Relaxed crystal structures

Al2Cr3O12 (R-3), relaxed in r2SCAN:
{"group": "R-3", "cell": {"a": 8.558, "c": 22.421}, "sites": [["Al", "6c", 0, 0, 0.1447], ["Al", "6c", 0, 0, 0.3589], ["Cr", "18f", 0.2828, -0.0013, 0.2495], ["O", "18f", 0.1382, 0.9353, 0.1944], ["O", "18f", 0.1848, 0.0101, 0.3106], ["O", "18f", 0.4606, 0.1958, 0.2357], ["O", "18f", 0.3428, 0.847, 0.2582]]}

Al2Cr3O12 (Pbcn), relaxed in r2SCAN:
{"group": "Pbcn", "cell": {"a": 11.854, "b": 8.09, "c": 8.034}, "sites": [["Al", "8d", 0.0874, 0.7466, 0.1135], ["Cr", "4c", 0, 0.1038, 0.25], ["Cr", "8d", 0.1716, 0.3875, 0.9765], ["O", "8d", 0.0815, -0.0186, 0.1434], ["O", "8d", 0.0675, 0.2233, 0.3832], ["O", "8d", 0.0771, 0.2747, 0.8521], ["O", "8d", 0.0997, 0.5165, 0.0938], ["O", "8d", 0.2473, 0.4918, 0.8602], ["O", "8d", 0.2546, 0.2691, 0.0923]]}

BiAlO4 (P-421m), relaxed in r2SCAN:
{"group": "P-42_1m", "cell": {"a": 4.669, "c": 6.178}, "sites": [["Al", "2c", 0, 0.5, 0.1181], ["Bi", "2c", 0, 0.5, 0.6442], ["O", "4e", 0.2966, 0.7966, 0.1036], ["O", "4e", 0.3172, 0.8172, 0.6389]]}

AlAsO4 (P-421m), relaxed in r2SCAN:
{"group": "P-42_1m", "cell": {"a": 4.36, "c": 5.65}, "sites": [["Al", "2c", 0, 0.5, 0.1223], ["As", "2c", 0, 0.5, 0.6303], ["O", "4e", 0.3077, 0.8077, 0.1341], ["O", "4e", 0.3055, 0.8055, 0.6185]]}

AlSiAsO6 (P42nm), relaxed in r2SCAN:
{"group": "P4_2nm", "cell": {"a": 4.297, "c": 8.297}, "sites": [["As", "2a", 0, 0, 0], ["Al", "2a", 0, 0, 0.3331], ["Si", "2a", 0, 0, 0.6645], ["O", "4c", 0.3055, 0.3055, 0.0059], ["O", "4c", 0.3118, 0.3118, 0.329], ["O", "4c", 0.2996, 0.2996, 0.6625]]}

Tl3Al5O12 (Ia-3d), relaxed in r2SCAN:
{"group": "Ia-3d", "cell": {"a": 12.059}, "sites": [["Tl", "24c", 0.125, 0, 0.25], ["Al", "16a", 0, 0, 0], ["Al", "24d", 0.375, 0, 0.25], ["O", "96h", 0.0304, 0.0469, 0.6485]]}

Al2Cr3O12 (Pbcn), relaxed in r2SCAN:
{"group": "Pbcn", "cell": {"a": 12.004, "b": 8.721, "c": 8.783}, "sites": [["Al", "8d", 0.3804, 0.2496, 0.4611], ["Cr", "4c", 0, 0.4729, 0.25], ["Cr", "8d", 0.3536, 0.4009, 0.1191], ["O", "8d", 0.1443, 0.0872, 0.0958], ["O", "8d", 0.0588, 0.366, 0.1206], ["O", "8d", 0.2619, 0.3251, 0.004], ["O", "8d", 0.4053, 0.0828, 0.3279], ["O", "8d", 0.476, 0.3294, 0.0817], ["O", "8d", 0.3221, 0.3638, 0.2968]]}

Al2Cr3O12 (P21/c), relaxed in r2SCAN:
{"group": "P2_1/n", "cell": {"a": 8.632, "b": 8.78, "c": 11.996, "beta": 90.63}, "sites": [["Al", "4e", 0.251, 0.4644, 0.3799], ["Al", "4e", 0.2481, 0.0342, 0.6178], ["Cr", "4e", 0.4701, 0.2497, 0.0074], ["Cr", "4e", 0.3957, 0.1169, 0.356], ["Cr", "4e", 0.3971, 0.3809, 0.6472], ["O", "4e", 0.0808, 0.0823, 0.1663], ["O", "4e", 0.0831, 0.3957, 0.879], ["O", "4e", 0.3368, 0.1441, 0.0636], ["O", "4e", 0.3886, 0.3835, 0.9328], ["O", "4e", 0.3463, -0.0025, 0.2576], ["O", "4e", 0.2953, 0.4828, 0.7347], ["O", "4e", 0.0782, 0.354, 0.426], ["O", "4e", 0.0792, 0.1757, 0.6061], ["O", "4e", 0.3002, 0.0762, 0.4688], ["O", "4e", 0.3475, 0.4246, 0.5198], ["O", "4e", 0.3491, 0.2909, 0.3203], ["O", "4e", 0.3713, 0.198, 0.6677]]}
